Relaxed structures: Ge0.875Sn0.125/Ge0.90625Sn0.09375 on Si0.25Ge0.75(001)

Each layer is strained to the substrate's lattice, and an alloy is one quasirandom cell.

A superlattice of the two layers (Ge88Sn8), relaxed in r2SCAN:
96
Lattice="7.9139 0 0 0 7.9139 0 0 0 35.2184" pbc="T T T"
Ge 3.973 0.002 0.744
Ge 3.987 3.952 0.732
Ge 7.885 3.993 0.722
Ge 7.903 7.873 0.733
Ge 1.969 3.989 2.109
Ge 5.947 3.97 2.205
Ge 1.971 7.88 2.161
Ge 5.949 7.893 2.199
Ge 1.897 2.004 3.493
Ge 6.024 1.973 3.605
Ge 1.999 5.904 3.623
Ge 5.921 5.932 3.679
Ge 0.056 1.998 5.065
Sn 3.909 1.993 5.08
Ge 0.027 5.912 5.064
Ge 3.935 5.903 5.136
Ge 0.107 7.903 6.458
Ge 0.03 3.966 6.552
Ge 3.832 7.837 6.589
Ge 3.941 4.013 6.682
Sn 5.966 0.051 7.996
Ge 5.98 3.933 8.016
Ge 1.946 3.989 8.099
Ge 1.928 7.873 8.086
Ge 1.898 1.972 9.482
Ge 6.035 2.075 9.558
Ge 1.954 5.933 9.608
Sn 5.934 5.867 9.702
Ge 0.031 2 11.061
Sn 3.944 1.995 11.066
Ge 0.107 5.923 11.166
Ge 3.832 5.919 11.186
Ge 0.025 0.008 12.533
Ge 0.053 3.955 12.566
Ge 3.933 7.856 12.645
Ge 3.906 4.013 12.679
Ge 5.972 3.992 13.993
Ge 5.972 7.879 14.001
Ge 1.941 3.963 14.105
Ge 1.942 7.91 14.058
Ge 6.019 1.984 15.376
Ge 1.893 1.968 15.478
Ge 1.951 5.947 15.538
Ge 5.964 5.93 15.498
Ge 7.881 1.979 16.945
Ge 3.971 5.934 16.944
Sn 3.989 1.98 16.957
Ge 7.9 5.935 16.986
Ge 7.884 0.008 18.403
Ge 7.9 3.949 18.415
Ge 3.97 4.05 18.482
Ge 3.987 7.82 18.469
Ge 1.966 7.904 19.815
Ge 1.966 3.969 19.867
Ge 5.949 3.982 19.906
Ge 5.949 7.887 19.911
Ge 1.996 1.951 21.264
Ge 5.921 1.978 21.32
Ge 1.95 5.965 21.275
Ge 5.961 5.934 21.381
Ge 0.026 1.954 22.706
Ge 3.906 5.955 22.732
Ge 3.933 1.957 22.763
Ge 0.049 5.953 22.78
Ge 0.108 3.928 24.122
Ge 3.841 3.971 24.146
Ge 0.026 0.022 24.211
Ge 3.935 7.896 24.236
Sn 5.946 4.012 25.615
Ge 5.954 7.874 25.625
Ge 1.964 0.022 25.71
Ge 1.958 3.927 25.694
Ge 1.9 5.929 27.099
Ge 1.975 1.977 27.212
Ge 6.036 6.03 27.178
Sn 5.92 1.902 27.305
Sn 3.945 5.95 28.676
Ge 0.034 5.956 28.671
Ge 0.107 1.965 28.776
Ge 3.834 1.959 28.795
Ge 3.935 3.892 30.242
Ge 0.025 3.979 30.155
Ge 0.053 7.895 30.187
Ge 3.906 0.058 30.276
Ge 5.954 0.021 31.603
Ge 5.955 3.933 31.611
Ge 1.961 3.965 31.665
Ge 1.959 7.906 31.713
Ge 5.926 5.939 33.02
Ge 1.951 1.989 33.116
Ge 5.967 1.972 33.079
Ge 1.987 5.923 33.116
Ge 3.972 1.977 34.508
Ge 3.986 5.935 34.521
Ge 7.885 5.934 34.478
Ge 7.903 1.977 34.565
